Relaxed structures from a DFT study of the reaction O-ZnEt* + H2O → O-Zn(OH)* + C2H6 (co-reactant's ligand exchange; following O-H* + ZnEt2 → O-ZnEt* + C2H6; the grafted Zn is bonded to one O and one OH of the surface) on hydroxylated bixbyite In2O3(111), with 3.4 bridging OH per nm²

They can include metastable forms and reference structures, such as a clean host or a free molecule. Learned potentials proposed many of the starting structures, and made any amorphous part.

A slab (H12In48O79Zn), relaxed in r2SCAN+rVV10 with the first 49 atoms held:
140
Lattice="14.3236 0 0 -7.1618 12.4046 0 0 0 27.5" pbc="T T F"
H 4.276 0.312 6.001
H 11.913 3.546 6
H 5.291 8.563 6
H 0.086 6.326 6.257
H -1.729 9.163 6.256
H 1.632 9.319 6.257
O 4.125 0.157 6.938
O 12.12 3.493 6.937
O 5.232 8.755 6.94
O -0.043 6.332 7.211
O 1.694 9.202 7.21
O -1.659 9.272 7.21
O 3.449 5.996 7.621
O -3.697 6.417 7.621
O 0.241 12.394 7.621
O 8.838 3.029 7.812
O 5.363 3.233 7.812
O 7.277 6.14 7.812
O 10.528 0.131 7.859
O 2.008 3.218 7.858
O 8.942 9.053 7.859
In -1.904 5.331 8.169
In 3.492 8.091 8.17
In -1.595 11.385 8.169
In 3.666 1.933 8.328
In 7.031 1.986 8.265
In 10.812 2.209 8.328
In 9.084 5.096 8.264
In 5.364 5.319 8.264
In 7 8.26 8.328
In -0.003 8.269 8.389
In 1.7 5.216 8.525
In -3.497 8.32 8.525
In 1.79 11.269 8.525
In 0.347 2.245 8.673
In -5.394 10.978 8.673
In 5.04 11.583 8.672
O 1.87 0.644 8.817
O 12.826 1.298 8.816
O 6.782 10.46 8.818
O -0.257 4.351 9.133
O 3.517 10.007 9.134
O -3.268 10.448 9.133
O 5.279 0.783 9.196
O 11.002 4.181 9.196
O 5.197 7.437 9.195
O -1.653 7.294 9.305
O 1.667 7.327 9.305
O -0.021 10.185 9.306
O 7.323 2.228 10.34
O 5.445 4.941 10.33
O 8.724 5.186 10.341
O 10.539 1.833 10.548
O 3.478 2.354 10.522
O 7.449 8.203 10.521
O 1.941 4.888 10.685
O -3.901 8.276 10.694
O 1.957 11.651 10.711
O 0.302 2.032 10.835
O -5.55 11.139 10.831
O 5.259 11.647 10.842
In 12.549 1.36 11.138
In 2.057 0.87 11.162
In 5.387 1.312 11.186
In 10.499 4.035 11.212
In 5.563 7.08 11.215
In 6.893 10.176 11.166
In 0.004 4.146 11.308
In -3.579 10.335 11.314
In 3.579 10.327 11.316
In 7.157 4.12 11.366
In 0.266 10.48 11.439
In 8.768 1.182 11.534
In 3.81 4.23 11.471
In 1.78 6.928 11.453
In 8.903 6.98 11.467
In -2.061 7.387 11.46
O -0.291 6.259 11.772
O 1.86 9.033 11.777
O -1.589 9.538 11.789
O -1.925 3.406 11.925
O 5.191 9.046 11.969
O -3.258 12.387 11.95
O 6.857 0.056 12.085
O 10.833 5.92 12.133
O 3.757 6.431 12.129
O 5.595 3.041 12.39
O 8.884 3.251 12.393
O 6.995 6.018 12.373
O 12.675 0.981 13.245
O 1.645 0.982 13.285
O 7.258 10.449 13.258
O 0.274 3.964 13.481
O 3.303 4.082 13.472
O 9.026 7.472 13.469
O -3.875 10.183 13.474
O 3.548 10.673 13.476
O 9.05 0.731 13.66
O 1.485 6.997 13.802
O -1.86 7.62 13.79
In 2.099 9.09 13.946
O 0.365 10.263 13.912
In -0.342 6.037 13.957
In -1.787 9.676 13.969
In -1.657 3.071 14.101
In -3.741 12.339 14.115
In 7.104 0.083 14.201
In 5.381 9.479 14.164
In 7.168 12.378 14.184
In 3.492 6.077 14.335
In 10.652 6.339 14.331
In 10.966 0.184 14.377
In 7.272 6.3 14.448
In 1.866 2.928 14.493
In 8.944 2.959 14.477
In 5.178 3.199 14.456
In 8.753 9.293 14.462
O -1.999 5.068 14.78
O 3.786 8.165 14.765
O -1.858 11.611 14.789
O 7.004 2.136 14.897
O 10.894 2.304 14.947
O 8.94 5.044 14.887
O 5.455 5.254 14.891
O 3.658 1.839 15.037
O 6.92 8.297 15.043
O 5.579 11.414 15.26
O 0.023 1.935 15.374
O -5.459 11.408 15.384
O 2.171 4.803 15.69
O -4.078 8.13 15.681
H -0.091 1.722 16.327
H -5.506 11.577 16.333
O 3.329 12.193 16.538
H 2.273 4.804 16.646
H -4.173 8.017 16.631
H 10.008 0.528 16.92
Zn 5.187 12.193 16.961
O 13.769 0.59 17.769
H 13.59 1.01 18.613

A slab (H12In48O79Zn), relaxed in r2SCAN+rVV10 with the first 49 atoms held:
140
Lattice="14.3236 0 0 -7.1618 12.4046 0 0 0 27.5" pbc="T T F"
H 4.276 0.312 6.001
H 11.913 3.546 6
H 5.291 8.563 6
H 0.086 6.326 6.257
H -1.729 9.163 6.256
H 1.632 9.319 6.257
O 4.125 0.157 6.938
O 12.12 3.493 6.937
O 5.232 8.755 6.94
O -0.043 6.332 7.211
O 1.694 9.202 7.21
O -1.659 9.272 7.21
O 3.449 5.996 7.621
O -3.697 6.417 7.621
O 0.241 12.394 7.621
O 8.838 3.029 7.812
O 5.363 3.233 7.812
O 7.277 6.14 7.812
O 10.528 0.131 7.859
O 2.008 3.218 7.858
O 8.942 9.053 7.859
In -1.904 5.331 8.169
In 3.492 8.091 8.17
In -1.595 11.385 8.169
In 3.666 1.933 8.328
In 7.031 1.986 8.265
In 10.812 2.209 8.328
In 9.084 5.096 8.264
In 5.364 5.319 8.264
In 7 8.26 8.328
In -0.003 8.269 8.389
In 1.7 5.216 8.525
In -3.497 8.32 8.525
In 1.79 11.269 8.525
In 0.347 2.245 8.673
In -5.394 10.978 8.673
In 5.04 11.583 8.672
O 1.87 0.644 8.817
O 12.826 1.298 8.816
O 6.782 10.46 8.818
O -0.257 4.351 9.133
O 3.517 10.007 9.134
O -3.268 10.448 9.133
O 5.279 0.783 9.196
O 11.002 4.181 9.196
O 5.197 7.437 9.195
O -1.653 7.294 9.305
O 1.667 7.327 9.305
O -0.021 10.185 9.306
O 7.324 2.227 10.34
O 5.446 4.941 10.33
O 8.724 5.186 10.341
O 10.539 1.833 10.548
O 3.478 2.354 10.521
O 7.449 8.202 10.521
O 1.941 4.888 10.685
O -3.901 8.276 10.694
O 1.957 11.651 10.711
O 0.302 2.032 10.834
O -5.55 11.14 10.831
O 5.259 11.647 10.842
In 12.549 1.359 11.138
In 2.057 0.87 11.161
In 5.388 1.312 11.186
In 10.499 4.035 11.212
In 5.563 7.08 11.215
In 6.892 10.176 11.165
In 0.004 4.146 11.308
In -3.58 10.335 11.315
In 3.579 10.328 11.316
In 7.157 4.12 11.366
In 0.266 10.48 11.439
In 8.768 1.182 11.535
In 3.81 4.229 11.471
In 1.78 6.928 11.453
In 8.903 6.98 11.468
In -2.061 7.388 11.46
O -0.291 6.259 11.772
O 1.86 9.032 11.776
O -1.59 9.539 11.789
O -1.924 3.407 11.925
O 5.19 9.046 11.968
O -3.257 12.387 11.951
O 6.858 0.056 12.085
O 10.834 5.919 12.133
O 3.757 6.431 12.128
O 5.595 3.041 12.389
O 8.884 3.251 12.393
O 6.996 6.018 12.374
O 12.677 0.982 13.246
O 1.646 0.982 13.284
O 7.259 10.447 13.256
O 0.275 3.963 13.481
O 3.304 4.082 13.471
O 9.027 7.471 13.47
O -3.876 10.185 13.476
O 3.546 10.673 13.476
O 9.052 0.73 13.662
O 1.485 6.996 13.802
O -1.861 7.62 13.79
In 2.099 9.089 13.943
O 0.365 10.263 13.912
In -0.342 6.037 13.957
In -1.788 9.676 13.969
In -1.656 3.072 14.101
In -3.741 12.339 14.117
In 7.105 0.082 14.202
In 5.381 9.477 14.162
In 7.17 12.375 14.182
In 3.493 6.076 14.334
In 10.652 6.338 14.331
In 10.969 0.184 14.38
In 7.273 6.299 14.449
In 1.867 2.928 14.491
In 8.943 2.958 14.476
In 5.18 3.199 14.455
In 8.753 9.293 14.463
O -1.997 5.069 14.781
O 3.786 8.165 14.765
O -1.858 11.611 14.789
O 7.004 2.135 14.898
O 10.893 2.308 14.944
O 8.941 5.043 14.893
O 5.456 5.253 14.894
O 3.659 1.84 15.037
O 6.92 8.295 15.043
O 5.577 11.41 15.255
O 0.025 1.933 15.374
O -5.463 11.409 15.384
O 2.172 4.804 15.689
O -4.077 8.13 15.681
H -0.074 1.714 16.326
H -5.524 11.583 16.333
H 2.278 4.806 16.645
H -4.171 8.018 16.631
O 3.345 12.236 16.55
H 10.064 0.609 16.906
Zn 5.203 12.181 16.964
O 13.819 0.527 17.762
H 13.672 0.921 18.624

A slab (H12In48O79Zn), relaxed in r2SCAN+rVV10 with the first 49 atoms held:
140
Lattice="14.3236 0 0 -7.1618 12.4046 0 0 0 27.5" pbc="T T F"
H 4.276 0.312 6.001
H 11.913 3.546 6
H 5.291 8.563 6
H 0.086 6.326 6.257
H -1.729 9.163 6.256
H 1.632 9.319 6.257
O 4.125 0.157 6.938
O 12.12 3.493 6.937
O 5.232 8.755 6.94
O -0.043 6.332 7.211
O 1.694 9.202 7.21
O -1.659 9.272 7.21
O 3.449 5.996 7.622
O -3.696 6.416 7.621
O 0.241 12.394 7.621
O 8.838 3.029 7.812
O 5.363 3.233 7.812
O 7.277 6.14 7.812
O 10.528 0.13 7.859
O 2.008 3.218 7.858
O 8.942 9.052 7.859
In -1.904 5.331 8.169
In 3.492 8.091 8.17
In -1.595 11.385 8.169
In 3.666 1.933 8.328
In 7.031 1.986 8.265
In 10.812 2.209 8.328
In 9.084 5.096 8.264
In 5.364 5.319 8.264
In 7 8.26 8.328
In -0.003 8.269 8.389
In 1.7 5.216 8.525
In -3.497 8.32 8.525
In 1.79 11.269 8.525
In 0.347 2.245 8.673
In -5.394 10.978 8.673
In 5.04 11.583 8.672
O 1.87 0.644 8.817
O 12.826 1.298 8.816
O 6.782 10.46 8.818
O -0.257 4.351 9.133
O 3.517 10.007 9.134
O -3.268 10.448 9.133
O 5.279 0.783 9.196
O 11.002 4.181 9.196
O 5.198 7.437 9.195
O -1.653 7.294 9.305
O 1.667 7.327 9.305
O -0.021 10.185 9.306
O 7.324 2.228 10.339
O 5.446 4.941 10.33
O 8.724 5.186 10.34
O 10.539 1.833 10.548
O 3.478 2.354 10.521
O 7.449 8.203 10.521
O 1.941 4.888 10.685
O -3.901 8.276 10.694
O 1.957 11.651 10.711
O 0.302 2.032 10.834
O -5.55 11.14 10.831
O 5.259 11.647 10.842
In 12.549 1.36 11.138
In 2.057 0.87 11.162
In 5.387 1.312 11.186
In 10.499 4.035 11.211
In 5.563 7.08 11.215
In 6.892 10.176 11.166
In 0.003 4.146 11.308
In -3.58 10.335 11.314
In 3.579 10.328 11.316
In 7.157 4.12 11.365
In 0.266 10.48 11.439
In 8.768 1.182 11.534
In 3.81 4.229 11.471
In 1.78 6.928 11.452
In 8.903 6.979 11.467
In -2.061 7.388 11.46
O -0.291 6.259 11.771
O 1.86 9.032 11.776
O -1.59 9.539 11.789
O -1.925 3.406 11.925
O 5.191 9.046 11.969
O -3.258 12.387 11.951
O 6.857 0.056 12.084
O 10.834 5.919 12.133
O 3.757 6.432 12.129
O 5.595 3.041 12.389
O 8.883 3.252 12.392
O 6.995 6.018 12.373
O 12.676 0.981 13.246
O 1.645 0.983 13.284
O 7.259 10.448 13.257
O 0.275 3.964 13.48
O 3.303 4.083 13.471
O 9.027 7.471 13.469
O -3.876 10.184 13.475
O 3.547 10.673 13.476
O 9.051 0.731 13.66
O 1.485 6.998 13.801
O -1.86 7.62 13.79
In 2.099 9.09 13.944
O 0.365 10.263 13.91
In -0.342 6.038 13.957
In -1.789 9.676 13.969
In -1.656 3.072 14.101
In -3.742 12.339 14.116
In 7.105 0.083 14.201
In 5.381 9.478 14.164
In 7.168 12.376 14.184
In 3.492 6.077 14.334
In 10.653 6.339 14.331
In 10.967 0.185 14.379
In 7.273 6.3 14.449
In 1.866 2.928 14.491
In 8.943 2.959 14.476
In 5.179 3.199 14.455
In 8.753 9.293 14.462
O -1.997 5.069 14.78
O 3.786 8.165 14.765
O -1.858 11.611 14.789
O 7.003 2.136 14.896
O 10.893 2.308 14.944
O 8.94 5.044 14.89
O 5.455 5.254 14.89
O 3.658 1.84 15.036
O 6.92 8.296 15.043
O 5.578 11.41 15.258
O 0.023 1.934 15.374
O -5.461 11.41 15.384
O 2.171 4.803 15.689
O -4.077 8.131 15.681
H -0.084 1.721 16.326
H -5.514 11.582 16.332
O 3.338 12.229 16.544
H 2.276 4.804 16.645
H -4.174 8.017 16.63
H 10.052 0.599 16.901
Zn 5.197 12.189 16.961
O 13.795 0.561 17.768
H 13.634 0.958 18.626

A slab (H12In48O79Zn), relaxed in r2SCAN+rVV10 with the first 49 atoms held:
140
Lattice="14.3236 0 0 -7.1618 12.4046 0 0 0 27.5" pbc="T T F"
H 4.276 0.312 6.001
H 11.913 3.546 6
H 5.291 8.563 6
H 0.086 6.326 6.257
H -1.729 9.163 6.256
H 1.632 9.319 6.257
O 4.125 0.157 6.938
O 12.12 3.493 6.937
O 5.232 8.755 6.94
O -0.043 6.332 7.211
O 1.694 9.202 7.21
O -1.659 9.272 7.21
O 3.449 5.996 7.622
O -3.696 6.416 7.621
O 0.241 12.394 7.621
O 8.838 3.029 7.812
O 5.363 3.233 7.812
O 7.277 6.14 7.812
O 10.528 0.13 7.859
O 2.008 3.218 7.858
O 8.942 9.052 7.859
In -1.904 5.331 8.169
In 3.492 8.091 8.17
In -1.595 11.385 8.169
In 3.666 1.933 8.328
In 7.031 1.986 8.265
In 10.812 2.209 8.328
In 9.084 5.096 8.264
In 5.364 5.319 8.264
In 7 8.26 8.328
In -0.003 8.269 8.389
In 1.7 5.216 8.525
In -3.497 8.32 8.525
In 1.79 11.269 8.525
In 0.347 2.245 8.673
In -5.394 10.978 8.673
In 5.04 11.583 8.672
O 1.87 0.644 8.817
O 12.826 1.298 8.816
O 6.782 10.46 8.818
O -0.257 4.351 9.133
O 3.517 10.007 9.134
O -3.268 10.448 9.133
O 5.279 0.783 9.196
O 11.002 4.181 9.196
O 5.198 7.437 9.195
O -1.653 7.294 9.305
O 1.667 7.327 9.305
O -0.021 10.185 9.306
O 7.317 2.243 10.328
O 5.455 4.937 10.323
O 8.727 5.196 10.336
O 3.463 2.346 10.527
O 7.458 8.208 10.52
O 10.549 1.833 10.551
O 1.939 4.894 10.684
O -3.897 8.275 10.692
O 1.953 11.65 10.703
O 0.302 2.033 10.841
O -5.552 11.139 10.836
O 5.255 11.652 10.848
In 12.56 1.35 11.143
In 6.895 10.188 11.15
In 2.038 0.866 11.189
In 5.375 1.309 11.185
In 10.503 4.034 11.209
In 5.57 7.072 11.204
In 0.009 4.157 11.305
In -3.578 10.334 11.311
In 3.559 10.326 11.334
In 7.158 4.127 11.363
In 8.752 1.191 11.493
In 3.811 4.227 11.453
In 1.796 6.948 11.466
In 8.913 6.98 11.46
In -2.05 7.391 11.46
In 0.277 10.47 11.461
O -0.274 6.265 11.787
O 1.871 9.032 11.827
O -1.6 9.538 11.778
O -1.915 3.389 11.924
O 5.203 9.054 11.919
O -3.28 12.391 11.96
O 6.838 0.057 12.064
O 10.862 5.909 12.13
O 3.768 6.409 12.103
O 5.596 3.039 12.379
O 8.88 3.28 12.377
O 7 6.026 12.375
O 1.592 0.939 13.337
O 12.712 0.952 13.288
O 7.255 10.453 13.277
O 0.283 3.961 13.482
O 3.311 4.065 13.454
O 9.06 7.456 13.458
O -3.879 10.184 13.481
O 3.546 10.693 13.489
O 9.034 0.781 13.578
O 1.515 7.001 13.837
O -1.847 7.629 13.791
O 0.344 10.294 13.851
In -0.314 6.06 13.972
In -1.775 9.689 13.959
In -1.647 3.101 14.081
In 2.107 9.096 14.081
In 5.458 9.402 14.068
In -3.752 12.329 14.116
In 7.114 0.081 14.183
In 10.936 0.267 14.298
In 3.521 6.051 14.314
In -3.647 6.331 14.326
In 7.112 12.315 14.303
In 5.182 3.175 14.446
In 1.875 2.913 14.463
In 8.925 2.958 14.457
In 7.289 6.269 14.452
In 8.785 9.26 14.469
O 3.917 8.099 14.64
O -1.964 5.085 14.797
O -1.866 11.62 14.793
O 7 2.124 14.888
O 10.9 2.358 14.894
O 8.961 5.036 14.897
O 5.476 5.217 14.892
O 3.648 1.828 15.035
O 6.977 8.262 15.05
O -0.003 1.917 15.409
O 5.453 11.221 15.392
O -5.494 11.371 15.425
O 2.184 4.762 15.683
O -4.054 8.112 15.695
O 2.291 9.617 16.253
Zn 3.871 10.653 16.257
O 2.889 12.355 16.297
H -0.145 1.951 16.362
H -5.453 11.463 16.382
H 1.607 10.234 16.54
H 2.311 4.761 16.636
H -4.198 7.96 16.633
H 10.371 0.724 16.775
